Relaxed structures: I4/mmm XeF2(101) on F-43m TiPtGe(110)

3 cells of XeF2(101) on 2 of TiPtGe(110), with [1-3-1] along [1-1-2]; the film is strained by +3.1% and −3.8% in the plane and +0.0% along its normal. The learned potential PET-MAD placed the film on the substrate, for up to three pairs of terminations. DFT then relaxed up to 6 Å on each side of the interface, with the rest of the substrate held and the rest of the film rigid, and the same atoms of each slab alone.

The interface (36 F, 22 Ge, 22 Pt, 22 Ti and 18 Xe atoms), relaxed in r2SCAN+rVV10:
120
Lattice="4.1981 5.937 0 -4.1981 5.937 0 0 0 57.6" pbc="T T F"
Ge 0.001 2.986 6.811
Ge 0.001 8.923 6.811
Ti 0.003 5.911 6.903
Ti 0.003 11.848 6.903
Pt -2.098 4.435 6.976
Pt 2.1 4.435 6.976
Ti -2.098 8.893 8.932
Ti 2.1 8.893 8.932
Pt -0.002 1.472 8.967
Ge -2.098 5.959 8.971
Ge 2.1 5.959 8.971
Pt -0.002 7.409 8.967
Pt -2.1 4.459 11.037
Pt 2.098 4.459 11.037
Ti 0.001 0.004 11.051
Ge 0 2.973 11.052
Ti 0.001 5.941 11.051
Ge 0 8.91 11.052
Pt 0 1.484 13.136
Ti -2.099 2.969 13.136
Ti 2.099 2.969 13.136
Ge -2.099 5.937 13.136
Ge 2.099 5.937 13.136
Pt 0 7.421 13.136
Ti 0 0 15.235
Ge 0 2.969 15.235
Pt -2.099 4.453 15.235
Pt 2.099 4.453 15.235
Ti 0 5.937 15.235
Ge 0 8.905 15.235
Pt 0 1.484 17.334
Ti -2.099 2.969 17.334
Ti 2.099 2.969 17.334
Ge -2.099 5.937 17.334
Ge 2.099 5.937 17.334
Pt 0 7.421 17.334
Ti 0 0 19.433
Ge 0 2.969 19.433
Pt -2.099 4.453 19.433
Pt 2.099 4.453 19.433
Ti 0 5.937 19.433
Ge 0 8.905 19.433
Pt 0 1.484 21.532
Ti -2.099 2.969 21.532
Ti 2.099 2.969 21.532
Ge -2.099 5.937 21.532
Ge 2.099 5.937 21.532
Pt 0 7.421 21.532
Ge 0.006 2.972 23.616
Pt -2.1 4.455 23.615
Pt 2.101 4.454 23.629
Ti 0.002 5.939 23.637
Ge -0.004 8.897 23.628
Ti -0.002 11.866 23.622
Pt 0.007 1.482 25.72
Ge -2.069 5.979 25.684
Ge 2.077 5.963 25.713
Ti 2.099 8.883 25.707
Ti 2.103 2.976 25.753
Pt -0.007 7.431 25.764
Ge 0.032 3.157 27.643
Pt -2.087 4.423 27.618
Ge -0.006 9.082 27.678
Pt 2.083 4.542 27.775
Ti -4.17 5.955 27.79
Ti 0.009 6.032 28.063
F 0.191 7.737 29.036
F 0.292 1.261 29.068
F -1.221 5.715 29.402
Xe 2.209 5.48 30.546
F 0.326 2.923 31.273
Xe 1.384 9.55 31.545
Xe -2.332 7.658 31.76
F -0.744 6.499 32.133
F 2.932 5.914 32.628
F 1.347 3.757 34.154
F -2.862 5.734 34.202
F 1.285 7.722 34.268
Xe -1.151 1.764 35.217
Xe -1.13 5.732 35.231
Xe -1.121 9.724 35.186
F 0.605 1.79 36.23
F 0.605 5.748 36.23
F 0.605 9.706 36.23
F -0.887 3.686 37.809
F 3.311 5.665 37.809
F -0.887 7.644 37.809
Xe 0.889 3.732 38.791
Xe -3.309 5.711 38.791
Xe 0.889 7.69 38.791
F 2.661 3.769 39.779
F -1.537 5.748 39.779
F 2.661 7.727 39.779
F 1.169 1.707 41.358
F 1.169 5.665 41.358
F 1.169 9.623 41.358
Xe -1.253 3.732 42.339
Xe 2.945 5.711 42.339
Xe -1.253 7.69 42.339
F 0.519 3.769 43.327
F -3.679 5.748 43.327
F 0.519 7.727 43.327
F -0.973 1.707 44.906
F -0.973 5.665 44.906
F -0.973 9.623 44.906
Xe 0.757 1.715 45.953
Xe 0.757 5.673 45.953
Xe 0.757 9.631 45.953
F -1.712 3.699 47.021
F 2.486 5.678 47.021
F -1.712 7.657 47.021
F 0.821 3.708 48.572
F -3.377 5.687 48.572
F 0.821 7.666 48.572
Xe 2.562 3.713 49.616
Xe -1.636 5.692 49.616
Xe 2.562 7.671 49.616
F 0.079 1.734 50.686
F 0.079 5.692 50.686
F 0.079 9.65 50.686

The strained slab of I4/mmm XeF2(101) alone (36 F and 18 Xe atoms), relaxed in r2SCAN+rVV10:
54
Lattice="4.1981 5.937 0 -4.1981 5.937 0 0 0 33.6" pbc="T T F"
F -0.549 1.766 6.746
F -0.55 5.726 6.745
F -0.548 9.683 6.746
Xe 1.172 1.773 7.773
Xe 1.177 5.728 7.762
Xe 1.174 9.687 7.768
F -1.285 3.749 8.794
F 2.912 5.73 8.794
F -1.285 7.706 8.794
F 1.337 3.754 10.379
F -2.862 5.736 10.375
F 1.336 7.713 10.377
Xe -1.142 1.787 11.421
Xe -1.14 5.745 11.416
Xe -1.138 9.703 11.416
F 0.584 1.797 12.457
F 0.584 5.755 12.457
F 0.584 9.713 12.457
F -0.908 3.693 14.036
F 3.29 5.672 14.036
F -0.908 7.651 14.036
Xe 0.868 3.739 15.017
Xe -3.33 5.718 15.017
Xe 0.868 7.697 15.017
F 2.64 3.776 16.005
F -1.558 5.755 16.005
F 2.64 7.734 16.005
F 1.148 1.714 17.584
F 1.148 5.672 17.584
F 1.148 9.63 17.584
Xe -1.274 3.739 18.566
Xe 2.924 5.718 18.566
Xe -1.274 7.697 18.566
F 0.498 3.776 19.554
F -3.7 5.755 19.554
F 0.498 7.734 19.554
F -0.994 1.714 21.133
F -0.994 5.672 21.133
F -0.994 9.63 21.133
Xe 0.736 1.722 22.18
Xe 0.736 5.68 22.18
Xe 0.736 9.638 22.18
F -1.733 3.706 23.247
F 2.465 5.684 23.247
F -1.733 7.663 23.247
F 0.8 3.715 24.798
F -3.398 5.694 24.798
F 0.8 7.673 24.798
Xe 2.541 3.72 25.843
Xe -1.657 5.699 25.843
Xe 2.541 7.678 25.843
F 0.058 1.74 26.912
F 0.058 5.698 26.912
F 0.058 9.656 26.912
